Relaxed surfaces of CaCu7O12 (Im-3)

Miller indices refer to the conventional cell with roughly a = 7.2 Å. A slab's termination, or an adsorbate's site, needn't be the most stable one. Unless it was free, the lattice is the bulk crystal's, which may come from another functional.

A (110) slab with OH added as an adsorbate (Ca4Cu28HO49), relaxed in RPBE with the first 40 atoms held:
82
Lattice="7.4041 0 0 0 10.4709 0 0 0 24.7597" pbc="T T F"
O 1.33 1.582 6.38
O 6.075 1.582 6.38
O 2.373 6.818 6.38
O 5.032 6.818 6.38
O 3.702 4.317 6.9
O 0 9.552 6.9
O 3.702 0.651 7.095
O 0 5.886 7.095
Cu 3.702 2.492 7.226
Cu 0 2.559 7.231
Cu 1.937 5.214 7.203
Cu 5.467 5.214 7.203
Cu 0 7.728 7.226
Cu 3.702 7.795 7.231
Cu 1.765 10.449 7.203
Cu 5.639 10.449 7.203
O 1.266 3.66 8.114
O 6.138 3.66 8.114
O 2.436 8.895 8.114
O 4.968 8.895 8.114
O 1.391 0.927 9.018
O 6.013 0.927 9.018
O 2.311 6.162 9.018
O 5.093 6.162 9.018
O 3.702 2.527 9.135
O 0 7.763 9.135
Cu 0 0 9.866
Ca 3.702 0 9.866
Cu 1.851 2.618 9.866
Cu 5.553 2.618 9.866
Ca 0 5.235 9.866
Cu 3.702 5.235 9.866
Cu 1.851 7.853 9.866
Cu 5.553 7.853 9.866
O 0 2.708 10.597
O 3.702 7.944 10.597
O 2.304 4.337 10.764
O 5.1 4.337 10.764
O 1.398 9.573 10.764
O 6.006 9.573 10.764
O 4.942 1.627 11.523
O 6.185 6.859 11.549
O 2.442 1.608 11.576
O 1.291 6.887 11.584
Cu 3.7 2.702 12.445
Cu 1.854 0.03 12.529
Cu 5.524 0.041 12.477
Cu 0.015 2.65 12.548
O 0.008 4.534 12.483
Cu 1.849 5.271 12.502
Cu 5.573 5.284 12.495
Cu 0.02 7.943 12.478
Cu 3.688 7.866 12.517
O 3.679 9.761 12.471
O 0.004 0.775 12.609
O 3.713 5.992 12.569
O 2.418 3.677 13.403
O 4.988 3.703 13.382
O 6.122 8.921 13.408
O 1.258 8.956 13.5
O 5.061 1.019 14.458
O 1.425 6.194 14.498
O 5.971 6.175 14.548
O 3.707 7.64 14.457
O 0.003 2.429 14.552
O 2.237 0.881 14.8
Ca 7.281 0.043 14.902
Ca 3.699 5.128 14.981
Cu 5.564 7.918 15.088
Cu 1.905 2.658 15.24
Cu 5.51 2.702 15.176
Cu 1.927 7.875 15.181
Cu 0.015 5.189 15.278
Cu 3.808 10.47 15.392
O 3.719 2.958 15.914
O 1.431 4.252 16.039
O 5.277 9.498 15.961
O 6.025 4.233 16.067
O 0.152 8.033 16.222
O 2.702 9.216 16.327
H 1.961 9.616 16.833
O 0.135 9.064 17.061

A (110) slab with O2H added as an adsorbate (Ca4Cu28HO50), relaxed in RPBE with the first 40 atoms held:
83
Lattice="7.4041 0 0 0 10.4709 0 0 0 24.7597" pbc="T T F"
O 1.395 4.129 6.25
O 6.009 4.129 6.25
O 2.307 9.365 6.25
O 5.097 9.365 6.25
O 3.702 2.833 6.44
O 0 8.068 6.44
Cu 0 5.095 7.022
Cu 3.702 10.33 7.022
Cu 1.891 2.586 7.146
Cu 5.513 2.586 7.146
Cu 1.811 7.822 7.146
Cu 5.593 7.822 7.146
Ca 3.702 5.057 7.264
Ca 0 10.292 7.264
O 2.267 0.85 7.789
O 5.137 0.85 7.789
O 0 2.338 7.777
O 1.435 6.086 7.789
O 5.969 6.086 7.789
O 3.702 7.573 7.777
O 2.413 3.629 8.869
O 4.991 3.629 8.869
O 1.289 8.864 8.869
O 6.115 8.864 8.869
O 0 0.731 9.685
O 3.702 5.967 9.685
Cu 1.851 0 9.776
Cu 5.553 0 9.776
Cu 0 2.618 9.776
Cu 3.702 2.618 9.776
Cu 1.851 5.235 9.776
Cu 5.553 5.235 9.776
Cu 0 7.853 9.776
Cu 3.702 7.853 9.776
O 0 4.504 9.866
O 3.702 9.74 9.866
O 2.432 1.629 10.764
O 4.972 1.629 10.764
O 1.27 6.865 10.764
O 6.134 6.865 10.764
O 5.131 4.322 11.623
O 2.288 4.354 11.588
O 1.402 9.588 11.581
O 5.976 9.58 11.632
O 7.385 2.784 11.693
O 3.718 8.017 11.682
Ca 3.706 0.051 12.381
Cu 7.398 0.065 12.411
Cu 1.842 2.657 12.397
Ca 0.005 5.291 12.377
Cu 3.713 5.288 12.394
Cu 1.86 7.892 12.395
Cu 5.551 2.629 12.461
Cu 5.563 7.865 12.456
O 1.375 1.01 13.24
O 3.703 2.469 13.176
O 2.362 6.254 13.245
O 0.018 7.707 13.181
O 6.043 0.977 13.338
O 5.12 6.161 13.272
O 1.159 3.772 14.126
O 2.51 8.981 14.13
O 5.088 8.722 14.343
O 5.961 3.523 14.508
Cu 1.891 0.027 15.094
Cu 3.444 2.49 15.072
Cu 5.354 5.203 15.137
Cu 1.788 5.258 15.125
Cu 0.241 7.739 15.082
Cu 3.601 7.797 15.082
Cu 5.675 10.364 15.109
O 3.768 0.631 15.211
Cu 0.102 2.652 15.167
O 7.357 5.909 15.227
O 3.478 4.333 15.405
O 0.163 9.584 15.374
O 1.611 1.767 15.876
O 2.113 6.968 15.898
O 4.749 6.691 15.998
O 6.265 1.515 16.185
O 6.669 1.134 17.502
O 6.004 2.022 18.436
H 5.126 1.59 18.525

A (110) slab with O2H added as an adsorbate (Ca4Cu28HO50), relaxed in RPBE with the first 40 atoms held:
83
Lattice="7.4041 0 0 0 10.4709 0 0 0 24.7597" pbc="T T F"
O 1.33 1.582 6.38
O 6.075 1.582 6.38
O 2.373 6.818 6.38
O 5.032 6.818 6.38
O 3.702 4.317 6.9
O 0 9.552 6.9
O 3.702 0.651 7.095
O 0 5.886 7.095
Cu 3.702 2.492 7.226
Cu 0 2.559 7.231
Cu 1.937 5.214 7.203
Cu 5.467 5.214 7.203
Cu 0 7.728 7.226
Cu 3.702 7.795 7.231
Cu 1.765 10.449 7.203
Cu 5.639 10.449 7.203
O 1.266 3.66 8.114
O 6.138 3.66 8.114
O 2.436 8.895 8.114
O 4.968 8.895 8.114
O 1.391 0.927 9.018
O 6.013 0.927 9.018
O 2.311 6.162 9.018
O 5.093 6.162 9.018
O 3.702 2.527 9.135
O 0 7.763 9.135
Cu 0 0 9.866
Ca 3.702 0 9.866
Cu 1.851 2.618 9.866
Cu 5.553 2.618 9.866
Ca 0 5.235 9.866
Cu 3.702 5.235 9.866
Cu 1.851 7.853 9.866
Cu 5.553 7.853 9.866
O 0 2.708 10.597
O 3.702 7.944 10.597
O 2.304 4.337 10.764
O 5.1 4.337 10.764
O 1.398 9.573 10.764
O 6.006 9.573 10.764
O 2.454 1.606 11.53
O 4.96 1.608 11.534
O 1.252 6.857 11.544
O 6.15 6.856 11.553
Cu 3.704 2.688 12.422
Cu 1.865 0.028 12.504
Cu 5.542 0.026 12.511
Cu -0.001 2.623 12.543
O 7.402 4.512 12.493
Cu 1.84 5.268 12.494
Cu 5.562 5.267 12.497
Cu 0.001 7.922 12.461
Cu 3.701 7.856 12.521
O 3.704 9.745 12.485
O 0.001 0.747 12.6
O 3.703 5.983 12.569
O 2.416 3.668 13.37
O 4.988 3.669 13.373
O 1.275 8.905 13.426
O 6.138 8.898 13.443
O 2.279 0.919 14.504
O 5.142 0.91 14.505
O 0.003 2.364 14.53
O 1.438 6.145 14.47
O 5.95 6.14 14.506
O 3.692 7.601 14.489
Ca 3.697 5.081 14.976
Ca 0.013 10.378 14.952
Cu 1.897 2.639 15.142
Cu 5.515 2.636 15.145
Cu 1.891 7.863 15.14
Cu 5.508 7.863 15.148
Cu 0.001 5.151 15.252
Cu 3.711 10.411 15.263
O 3.706 2.891 15.848
O 1.406 4.192 16.016
O 6.013 4.181 16.027
O 2.332 9.43 16.03
O 5.071 9.412 16.017
O 0.051 7.886 16.081
O 0.033 8.766 17.268
H 1.847 8.828 17.68
O 1.082 8.365 18.134
